Relaxed structures from a DFT study of In on Co's site at the basal ⟨a⟩ edge dislocation in Co (P63/mmc)

They can include metastable forms and reference structures, such as a clean host or a free molecule. Learned potentials proposed many of the starting structures, and made any amorphous part.

The defect in the dipole's cell (Co743In, net moment 1232 μB), relaxed in RPBE with the first 502 atoms held:
744
Lattice="39.1538 0 0 0.0682 24.4975 2.1788 0 0 8.7151" pbc="T T T"
Co 9.427 5.296 0.511
Co 12.111 5.293 0.528
Co 6.728 5.303 0.561
Co 14.832 5.261 0.603
Co 19.924 0.987 0.742
Co 17.309 1.12 0.718
Co 14.694 1.227 0.691
Co 6.795 1.272 0.68
Co 9.428 1.291 0.673
Co 12.07 1.279 0.676
Co 25.227 4.828 0.71
Co 22.678 4.904 0.705
Co 20.113 5.01 0.694
Co 17.511 5.135 0.667
Co 25.126 0.775 0.777
Co 22.529 0.862 0.76
Co 5.88 9.446 0.857
Co 10.704 9.447 0.927
Co 8.297 9.457 0.914
Co 13.114 9.45 0.887
Co 8.098 3.301 1.234
Co 10.758 3.294 1.22
Co 16.056 3.208 1.316
Co 13.414 3.287 1.257
Co 24.245 15.09 1.342
Co 23.881 2.838 1.432
Co 21.295 2.939 1.408
Co 18.688 3.068 1.37
Co 24.046 6.899 1.417
Co 21.556 6.989 1.432
Co 24.162 10.996 1.392
Co 21.711 11.099 1.433
Co 21.816 15.221 1.413
Co 19.091 7.109 1.463
Co 16.668 7.256 1.538
Co 19.27 11.233 1.478
Co 16.831 11.371 1.524
Co 19.377 15.364 1.459
Co 2.073 15.455 1.482
Co 4.541 15.55 1.504
Co 16.923 15.485 1.489
Co 7.018 15.61 1.521
Co 9.498 15.634 1.53
Co 11.977 15.621 1.527
Co 14.454 15.571 1.511
Co 7.053 11.51 1.598
Co 9.497 11.519 1.625
Co 11.937 11.513 1.614
Co 14.385 11.471 1.573
Co 7.105 7.394 1.748
Co 14.284 7.38 1.679
Co 9.499 7.357 1.81
Co 11.901 7.366 1.789
Co 29.078 17.145 2.542
Co 26.68 17.123 2.584
Co 31.478 17.118 2.581
Co 8.084 5.301 2.708
Co 10.768 5.293 2.689
Co 13.466 5.29 2.739
Co 26.629 12.991 2.748
Co 24.3 17.139 2.715
Co 33.857 17.119 2.71
Co 16.184 5.202 2.819
Co 24.104 8.946 2.848
Co 24.179 13.047 2.793
Co 21.736 13.16 2.842
Co 21.909 17.282 2.842
Co 36.248 17.255 2.838
Co 23.828 0.813 2.948
Co 21.228 0.921 2.93
Co 18.617 1.054 2.909
Co 5.487 1.244 2.867
Co 16.001 1.18 2.883
Co 8.109 1.286 2.854
Co 10.75 1.288 2.852
Co 13.384 1.26 2.861
Co 23.953 4.862 2.887
Co 21.398 4.954 2.88
Co 18.818 5.07 2.862
Co 21.639 9.041 2.872
Co 19.189 9.169 2.905
Co 19.297 13.301 2.887
Co 16.854 13.429 2.932
Co 19.474 17.422 2.902
Co 38.682 17.392 2.898
Co 2 17.507 2.923
Co 17 17.535 2.927
Co 4.494 17.596 2.936
Co 14.507 17.618 2.94
Co 6.996 17.656 2.944
Co 9.501 17.681 2.947
Co 12.005 17.668 2.946
Co 1.774 21.559 2.94
Co 17.234 21.588 2.938
Co 4.356 21.657 2.92
Co 6.929 21.723 2.91
Co 12.077 21.736 2.91
Co 14.652 21.68 2.919
Co 9.502 21.751 2.907
Co 26.424 0.747 2.964
Co 16.754 9.315 2.956
Co 14.325 9.43 3.032
Co 4.591 13.5 2.958
Co 14.402 13.522 2.971
Co 7.047 13.562 2.987
Co 9.499 13.581 2.998
Co 11.949 13.57 2.994
Co 22.46 21.324 3.022
Co 35.703 21.3 3.024
Co 38.328 21.434 2.974
Co 19.834 21.465 2.972
Co 9.501 9.449 3.107
Co 7.091 9.462 3.068
Co 11.908 9.45 3.091
Co 25.101 21.222 3.082
Co 27.752 21.205 3.129
Co 30.413 21.201 3.13
Co 33.064 21.208 3.083
Co 6.774 3.299 3.437
Co 9.428 3.297 3.399
Co 12.088 3.293 3.412
Co 27.871 15.05 3.433
Co 17.375 3.14 3.523
Co 14.736 3.26 3.465
Co 25.459 15.054 3.483
Co 25.169 2.801 3.617
Co 22.59 2.884 3.6
Co 19.995 3.001 3.57
Co 22.799 6.94 3.602
Co 20.319 7.046 3.622
Co 22.936 11.042 3.591
Co 25.389 10.961 3.555
Co 20.49 11.164 3.634
Co 23.031 15.149 3.56
Co 20.598 15.294 3.617
Co 3.142 19.59 3.646
Co 15.861 19.616 3.647
Co 5.689 19.667 3.643
Co 8.231 19.712 3.642
Co 10.772 19.718 3.642
Co 13.314 19.685 3.644
Co 21.213 23.411 3.63
Co 18.601 23.545 3.607
Co 3.012 23.633 3.595
Co 5.606 23.722 3.579
Co 13.402 23.739 3.573
Co 15.998 23.662 3.589
Co 8.2 23.768 3.565
Co 10.802 23.773 3.561
Co 17.873 7.18 3.671
Co 18.051 11.304 3.68
Co 15.61 11.429 3.727
Co 18.152 15.428 3.654
Co 3.305 15.506 3.672
Co 15.69 15.533 3.68
Co 5.779 15.585 3.692
Co 8.258 15.627 3.706
Co 10.738 15.632 3.709
Co 13.216 15.601 3.699
Co 34.491 19.244 3.732
Co 23.664 19.266 3.73
Co 21.01 19.397 3.677
Co 37.147 19.369 3.677
Co 0.583 19.487 3.654
Co 18.421 19.517 3.656
Co 26.449 23.228 3.676
Co 29.087 23.209 3.681
Co 23.829 23.294 3.657
Co 15.473 7.331 3.782
Co 5.828 11.487 3.755
Co 8.277 11.519 3.794
Co 10.717 11.517 3.803
Co 13.16 11.499 3.775
Co 26.388 19.205 3.81
Co 29.078 19.205 3.846
Co 31.767 19.197 3.812
Co 13.095 7.382 3.925
Co 8.299 7.373 3.97
Co 10.701 7.354 3.988
Co 27.876 17.14 4.731
Co 30.28 17.137 4.73
Co 25.489 17.111 4.819
Co 32.668 17.101 4.815
Co 6.728 5.302 4.919
Co 9.427 5.296 4.868
Co 12.111 5.294 4.886
Co 25.404 13.011 4.948
Co 14.694 1.227 5.049
Co 6.795 1.272 5.037
Co 9.428 1.291 5.031
Co 12.07 1.279 5.034
Co 17.511 5.135 5.024
Co 14.831 5.261 4.96
Co 25.342 8.911 5.017
Co 22.87 8.989 5.038
Co 22.956 13.097 4.997
Co 20.517 13.23 5.044
Co 23.109 17.205 4.966
Co 35.048 17.182 4.961
Co 25.126 0.775 5.135
Co 22.529 0.862 5.118
Co 19.924 0.987 5.099
Co 17.309 1.12 5.075
Co 25.227 4.828 5.067
Co 22.678 4.904 5.063
Co 20.113 5.01 5.052
Co 20.412 9.102 5.065
Co 17.97 9.241 5.106
Co 18.077 13.368 5.088
Co 15.628 13.481 5.131
Co 37.459 17.326 5.054
Co 20.697 17.355 5.057
Co 0.76 17.452 5.092
Co 18.241 17.482 5.096
Co 3.245 17.555 5.109
Co 5.744 17.63 5.119
Co 13.257 17.647 5.123
Co 15.755 17.58 5.113
Co 8.248 17.673 5.125
Co 10.753 17.679 5.126
Co 0.477 21.499 5.134
Co 18.531 21.53 5.132
Co 3.067 21.612 5.108
Co 15.941 21.639 5.106
Co 5.642 21.695 5.093
Co 8.215 21.742 5.087
Co 10.789 21.749 5.087
Co 13.364 21.713 5.092
Co 5.88 9.446 5.214
Co 15.539 9.382 5.171
Co 13.114 9.45 5.245
Co 5.819 13.536 5.153
Co 8.274 13.576 5.174
Co 10.724 13.579 5.176
Co 13.175 13.552 5.164
Co 34.384 21.243 5.232
Co 23.78 21.263 5.231
Co 21.144 21.395 5.174
Co 37.018 21.367 5.176
Co 10.704 9.447 5.285
Co 8.297 9.457 5.272
Co 26.425 21.207 5.288
Co 29.083 21.204 5.315
Co 31.741 21.198 5.289
Co 8.099 3.301 5.591
Co 10.759 3.294 5.577
Co 13.414 3.287 5.615
Co 26.667 15.046 5.632
Co 29.075 15.052 5.604
Co 18.688 3.068 5.727
Co 16.056 3.208 5.674
Co 24.162 10.996 5.749
Co 24.245 15.089 5.7
Co 6.902 23.75 5.75
Co 9.5 23.775 5.739
Co 12.103 23.761 5.744
Co 23.881 2.838 5.789
Co 21.295 2.939 5.766
Co 24.046 6.899 5.774
Co 21.556 6.989 5.789
Co 19.091 7.109 5.82
Co 21.711 11.099 5.791
Co 19.27 11.233 5.835
Co 21.816 15.221 5.771
Co 19.377 15.364 5.816
Co 2.073 15.455 5.839
Co 16.923 15.485 5.847
Co 38.447 19.429 5.842
Co 1.865 19.542 5.828
Co 19.71 19.459 5.843
Co 4.416 19.633 5.823
Co 17.138 19.57 5.829
Co 6.96 19.694 5.821
Co 9.501 19.72 5.82
Co 12.043 19.706 5.822
Co 14.587 19.655 5.824
Co 22.522 23.348 5.822
Co 25.137 23.254 5.847
Co 19.906 23.478 5.797
Co 17.298 23.608 5.777
Co 4.309 23.683 5.766
Co 14.7 23.706 5.76
Co 16.668 7.256 5.895
Co 16.831 11.371 5.882
Co 14.385 11.471 5.93
Co 4.541 15.55 5.861
Co 7.018 15.61 5.879
Co 9.498 15.634 5.888
Co 11.977 15.621 5.884
Co 14.454 15.571 5.869
Co 22.325 19.331 5.877
Co 35.831 19.305 5.878
Co 27.766 23.214 5.859
Co 14.284 7.38 6.036
Co 7.053 11.51 5.956
Co 9.497 11.519 5.982
Co 11.937 11.513 5.972
Co 25.026 19.218 5.951
Co 27.737 19.205 6.015
Co 30.42 19.202 6.016
Co 33.129 19.204 5.953
Co 7.105 7.393 6.106
Co 11.901 7.366 6.147
Co 9.498 7.357 6.167
Co 26.68 17.123 6.941
Co 29.078 17.146 6.9
Co 31.477 17.117 6.939
Co 10.768 5.293 7.047
Co 8.084 5.301 7.065
Co 13.467 5.29 7.097
Co 26.629 12.991 7.106
Co 24.3 17.137 7.073
Co 33.857 17.12 7.067
Co 5.487 1.244 7.225
Co 16.001 1.18 7.24
Co 8.109 1.286 7.211
Co 10.75 1.288 7.21
Co 13.385 1.26 7.218
Co 23.953 4.862 7.244
Co 21.398 4.954 7.237
Co 18.818 5.07 7.22
Co 16.184 5.202 7.176
Co 24.104 8.946 7.205
Co 21.639 9.041 7.229
Co 24.179 13.047 7.151
Co 21.736 13.16 7.199
Co 19.297 13.3 7.245
Co 21.909 17.282 7.2
Co 36.248 17.255 7.195
Co 26.424 0.747 7.322
Co 23.828 0.813 7.305
Co 21.228 0.921 7.288
Co 18.617 1.054 7.266
Co 19.189 9.169 7.262
Co 16.754 9.314 7.314
Co 16.854 13.429 7.289
Co 4.591 13.5 7.315
Co 14.402 13.522 7.328
Co 7.047 13.562 7.345
Co 19.474 17.422 7.259
Co 38.682 17.392 7.256
Co 2 17.507 7.28
Co 17.001 17.535 7.285
Co 4.494 17.596 7.293
Co 14.507 17.618 7.297
Co 6.996 17.656 7.302
Co 9.501 17.681 7.305
Co 12.005 17.668 7.304
Co 38.328 21.434 7.332
Co 19.834 21.465 7.33
Co 1.774 21.558 7.298
Co 17.234 21.588 7.296
Co 4.356 21.658 7.278
Co 6.929 21.723 7.268
Co 12.077 21.736 7.267
Co 14.652 21.68 7.276
Co 9.502 21.751 7.265
Co 14.325 9.43 7.389
Co 7.091 9.461 7.426
Co 11.908 9.45 7.449
Co 9.499 13.581 7.356
Co 11.949 13.57 7.351
Co 25.101 21.222 7.439
Co 33.064 21.208 7.441
Co 22.461 21.324 7.38
Co 35.703 21.3 7.382
Co 9.501 9.449 7.464
Co 27.753 21.205 7.486
Co 30.413 21.201 7.487
Co 6.773 3.299 7.794
Co 9.428 3.296 7.756
Co 12.088 3.293 7.769
Co 14.736 3.26 7.823
Co 25.459 15.055 7.841
Co 27.871 15.051 7.79
Co 19.995 3.001 7.927
Co 17.375 3.14 7.881
Co 22.936 11.042 7.948
Co 25.389 10.961 7.912
Co 23.031 15.149 7.917
Co 5.605 23.722 7.937
Co 13.402 23.739 7.93
Co 15.998 23.662 7.947
Co 8.2 23.768 7.922
Co 10.802 23.773 7.919
Co 25.169 2.801 7.975
Co 22.59 2.884 7.958
Co 22.799 6.94 7.959
Co 20.319 7.046 7.98
Co 17.873 7.18 8.028
Co 20.49 11.164 7.992
Co 18.051 11.304 8.037
Co 20.598 15.294 7.975
Co 18.152 15.428 8.011
Co 3.305 15.506 8.03
Co 15.69 15.532 8.037
Co 5.779 15.585 8.049
Co 21.01 19.397 8.035
Co 37.147 19.368 8.035
Co 0.583 19.487 8.012
Co 18.421 19.517 8.013
Co 3.142 19.59 8.003
Co 15.861 19.616 8.005
Co 5.689 19.667 8
Co 8.231 19.712 7.999
Co 10.772 19.718 8
Co 13.314 19.685 8.001
Co 26.449 23.228 8.033
Co 29.087 23.209 8.039
Co 23.829 23.294 8.014
Co 21.214 23.411 7.987
Co 18.601 23.545 7.965
Co 3.012 23.633 7.953
Co 15.473 7.33 8.139
Co 15.61 11.429 8.085
Co 5.828 11.487 8.112
Co 13.16 11.5 8.132
Co 8.258 15.627 8.063
Co 10.738 15.632 8.067
Co 13.216 15.601 8.056
Co 34.491 19.245 8.09
Co 23.664 19.265 8.088
Co 8.276 11.519 8.152
Co 10.717 11.517 8.16
Co 26.389 19.205 8.168
Co 29.079 19.205 8.204
Co 31.768 19.196 8.169
Co 8.298 7.372 8.327
Co 10.701 7.354 8.346
Co 13.095 7.382 8.282
Co 27.876 17.14 9.089
Co 30.281 17.137 9.088
Co 25.489 17.112 9.176
Co 32.668 17.101 9.172
Co 25.404 13.012 9.306
Co 23.109 17.205 9.323
Co 35.048 17.182 9.318
Co 25.342 8.911 9.374
Co 22.87 8.989 9.395
Co 20.412 9.102 9.423
Co 22.956 13.097 9.354
Co 20.517 13.23 9.401
Co 18.077 13.368 9.446
Co 37.459 17.326 9.411
Co 20.697 17.355 9.415
Co 0.76 17.452 9.449
Co 5.642 21.695 9.45
Co 8.215 21.742 9.444
Co 10.789 21.749 9.444
Co 13.364 21.713 9.449
Co 17.97 9.241 9.464
Co 15.539 9.382 9.529
Co 5.819 13.536 9.511
Co 15.628 13.481 9.489
Co 8.274 13.576 9.531
Co 10.724 13.579 9.534
Co 13.175 13.551 9.521
Co 18.241 17.482 9.453
Co 3.245 17.555 9.466
Co 5.744 17.63 9.477
Co 13.257 17.647 9.48
Co 15.755 17.58 9.471
Co 8.248 17.673 9.482
Co 10.753 17.679 9.484
Co 21.144 21.395 9.532
Co 37.018 21.367 9.533
Co 0.477 21.499 9.492
Co 18.531 21.53 9.49
Co 3.066 21.612 9.465
Co 15.941 21.639 9.463
Co 26.425 21.207 9.645
Co 31.741 21.198 9.647
Co 34.384 21.243 9.589
Co 23.78 21.263 9.588
Co 29.083 21.204 9.672
Co 26.667 15.047 9.99
Co 29.075 15.052 9.961
Co 17.298 23.608 10.134
Co 4.309 23.683 10.124
Co 6.902 23.75 10.108
Co 14.7 23.706 10.117
Co 9.5 23.776 10.097
Co 12.103 23.761 10.102
Co 22.325 19.33 10.234
Co 35.831 19.305 10.236
Co 38.447 19.429 10.2
Co 1.865 19.542 10.185
Co 19.71 19.459 10.2
Co 4.416 19.632 10.18
Co 17.138 19.57 10.187
Co 6.96 19.694 10.178
Co 9.501 19.72 10.178
Co 12.043 19.706 10.179
Co 14.587 19.655 10.181
Co 27.766 23.214 10.216
Co 22.522 23.348 10.18
Co 25.137 23.254 10.204
Co 19.906 23.478 10.154
Co 25.026 19.219 10.308
Co 33.129 19.204 10.31
Co 27.738 19.205 10.373
Co 30.42 19.201 10.373
Co 4.018 5.224 0.642
Co 38.119 0.941 0.749
Co 1.572 1.082 0.726
Co 4.183 1.2 0.7
Co 27.763 4.784 0.711
Co 30.303 4.778 0.712
Co 32.847 4.819 0.717
Co 37.957 4.984 0.711
Co 1.387 5.097 0.687
Co 27.722 0.729 0.791
Co 30.324 0.723 0.793
Co 32.919 0.746 0.783
Co 35.516 0.831 0.77
Co 35.402 4.789 0.776
Co 2.821 3.164 1.348
Co 5.455 3.276 1.289
Co 29.026 2.746 1.448
Co 26.454 2.772 1.444
Co 31.599 2.761 1.446
Co 34.166 2.804 1.447
Co 36.77 2.895 1.432
Co 0.203 3.028 1.393
Co 26.54 6.841 1.41
Co 29.036 6.818 1.407
Co 31.528 6.833 1.413
Co 39.061 7.077 1.448
Co 26.613 10.938 1.365
Co 29.062 10.92 1.356
Co 31.512 10.931 1.362
Co 33.961 11 1.398
Co 36.434 11.092 1.434
Co 36.336 15.199 1.408
Co 34.011 6.883 1.507
Co 36.599 6.967 1.514
Co 2.341 7.208 1.494
Co 38.876 11.201 1.464
Co 2.163 11.334 1.507
Co 38.776 15.336 1.453
Co 4.733 7.352 1.606
Co 4.604 11.449 1.552
Co 29.069 12.982 2.727
Co 31.51 12.987 2.745
Co 2.694 5.162 2.846
Co 5.369 5.279 2.781
Co 26.577 8.888 2.829
Co 29.053 8.866 2.821
Co 31.533 8.884 2.826
Co 33.963 13.041 2.797
Co 36.409 13.145 2.843
Co 36.815 0.886 2.943
Co 0.269 1.016 2.915
Co 2.878 1.145 2.891
Co 26.494 4.802 2.889
Co 29.032 4.778 2.889
Co 31.573 4.791 2.889
Co 34.116 4.836 2.917
Co 36.681 4.921 2.915
Co 0.093 5.037 2.874
Co 34.012 8.945 2.867
Co 36.495 9.031 2.888
Co 38.952 9.139 2.891
Co 2.24 9.271 2.932
Co 38.85 13.271 2.879
Co 2.14 13.397 2.918
Co 29.022 0.722 2.972
Co 31.622 0.734 2.966
Co 34.219 0.787 2.958
Co 4.669 9.404 2.996
Co 30.277 15.048 3.431
Co 4.137 3.23 3.497
Co 27.839 10.925 3.537
Co 30.286 10.922 3.535
Co 32.688 15.047 3.479
Co 30.312 2.749 3.626
Co 27.74 2.754 3.625
Co 32.882 2.778 3.622
Co 35.465 2.855 3.614
Co 38.061 2.96 3.589
Co 1.51 3.096 3.55
Co 27.788 6.825 3.586
Co 30.287 6.821 3.586
Co 25.291 6.866 3.591
Co 32.783 6.856 3.596
Co 35.309 6.923 3.614
Co 37.823 7.021 3.616
Co 1.125 7.14 3.642
Co 32.738 10.961 3.553
Co 35.2 11.033 3.588
Co 37.656 11.145 3.625
Co 35.119 15.132 3.554
Co 37.555 15.269 3.611
Co 0.846 15.397 3.647
Co 36.957 23.379 3.636
Co 0.414 23.507 3.614
Co 3.542 7.281 3.719
Co 0.943 11.268 3.663
Co 3.382 11.397 3.708
Co 31.722 23.214 3.679
Co 34.342 23.271 3.662
Co 5.921 7.397 3.86
Co 27.849 12.984 4.912
Co 30.287 12.982 4.909
Co 32.731 13.01 4.946
Co 1.392 5.097 5.042
Co 4.019 5.225 4.999
Co 27.814 8.873 5.002
Co 30.288 8.873 5.001
Co 32.76 8.914 5.011
Co 35.254 8.973 5.045
Co 35.186 13.092 4.996
Co 37.632 13.209 5.038
Co 27.721 0.729 5.148
Co 30.321 0.723 5.148
Co 32.915 0.751 5.139
Co 35.517 0.825 5.127
Co 38.124 0.946 5.106
Co 1.575 1.083 5.081
Co 4.184 1.2 5.057
Co 27.762 4.784 5.068
Co 30.297 4.777 5.068
Co 32.828 4.806 5.066
Co 35.396 4.887 5.087
Co 37.977 4.974 5.058
Co 37.735 9.087 5.054
Co 1.024 9.205 5.088
Co 3.456 9.342 5.138
Co 0.918 13.335 5.077
Co 3.365 13.454 5.117
Co 5.455 3.276 5.646
Co 31.48 15.043 5.629
Co 2.822 3.164 5.704
Co 33.995 6.885 5.706
Co 36.617 6.969 5.715
Co 26.613 10.938 5.722
Co 29.06 10.922 5.713
Co 31.51 10.94 5.721
Co 33.968 11.001 5.739
Co 33.903 15.078 5.694
Co 29.025 2.745 5.805
Co 26.454 2.772 5.801
Co 31.597 2.755 5.805
Co 34.172 2.801 5.784
Co 36.763 2.895 5.768
Co 0.206 3.024 5.751
Co 26.539 6.84 5.767
Co 29.033 6.818 5.764
Co 31.519 6.833 5.763
Co 39.068 7.076 5.802
Co 36.429 11.093 5.777
Co 38.878 11.208 5.824
Co 36.335 15.198 5.765
Co 38.775 15.335 5.81
Co 33.034 23.235 5.849
Co 35.649 23.318 5.826
Co 38.263 23.442 5.802
Co 1.715 23.572 5.783
Co 2.344 7.208 5.851
Co 2.164 11.335 5.864
Co 4.604 11.45 5.91
Co 30.407 23.207 5.86
Co 4.735 7.352 5.962
Co 5.369 5.28 7.14
Co 29.068 12.984 7.085
Co 31.507 12.992 7.102
Co 33.958 13.044 7.148
Co 2.88 1.144 7.248
Co 34.066 4.742 7.229
Co 26.492 4.801 7.246
Co 29.026 4.775 7.248
Co 31.554 4.782 7.248
Co 36.736 4.841 7.226
Co 0.112 5.031 7.233
Co 2.696 5.161 7.205
Co 26.575 8.888 7.187
Co 29.048 8.867 7.179
Co 31.518 8.89 7.185
Co 33.975 9.032 7.18
Co 36.525 9.119 7.207
Co 36.41 13.146 7.196
Co 38.852 13.273 7.236
Co 29.021 0.72 7.329
Co 31.618 0.728 7.322
Co 34.214 0.785 7.31
Co 36.821 0.884 7.293
Co 0.273 1.01 7.271
Co 38.965 9.146 7.252
Co 2.245 9.272 7.29
Co 2.141 13.398 7.275
Co 4.67 9.405 7.353
Co 30.276 15.05 7.789
Co 32.688 15.047 7.838
Co 1.514 3.091 7.91
Co 4.137 3.229 7.856
Co 27.781 6.824 7.944
Co 30.272 6.82 7.943
Co 25.29 6.865 7.949
Co 32.7 6.852 7.942
Co 27.837 10.925 7.895
Co 30.282 10.926 7.894
Co 32.729 10.969 7.914
Co 35.196 11.056 7.947
Co 35.119 15.132 7.912
Co 30.308 2.744 7.985
Co 27.739 2.753 7.983
Co 32.875 2.768 7.986
Co 35.468 2.839 7.967
Co 38.07 2.953 7.951
In 35.304 6.915 7.963
Co 37.9 7.02 7.967
Co 1.14 7.14 8.002
Co 37.66 11.151 7.986
Co 0.946 11.27 8.022
Co 37.554 15.268 7.969
Co 0.846 15.398 8.005
Co 31.723 23.214 8.035
Co 34.341 23.27 8.018
Co 36.957 23.378 7.992
Co 0.414 23.507 7.971
Co 3.551 7.28 8.077
Co 3.384 11.398 8.066
Co 5.923 7.397 8.218
Co 27.849 12.984 9.27
Co 30.289 12.982 9.269
Co 32.735 13.015 9.304
Co 27.815 8.872 9.361
Co 30.294 8.871 9.359
Co 32.78 8.897 9.373
Co 35.255 9.073 9.447
Co 37.721 9.07 9.417
Co 1.02 9.204 9.446
Co 35.187 13.09 9.357
Co 37.63 13.214 9.397
Co 0.917 13.335 9.435
Co 3.454 9.341 9.497
Co 3.365 13.453 9.475
Co 31.48 15.044 9.988
Co 33.903 15.077 10.053
Co 1.716 23.571 10.141
Co 30.406 23.206 10.218
Co 33.034 23.235 10.208
Co 35.649 23.32 10.185
Co 38.264 23.442 10.16
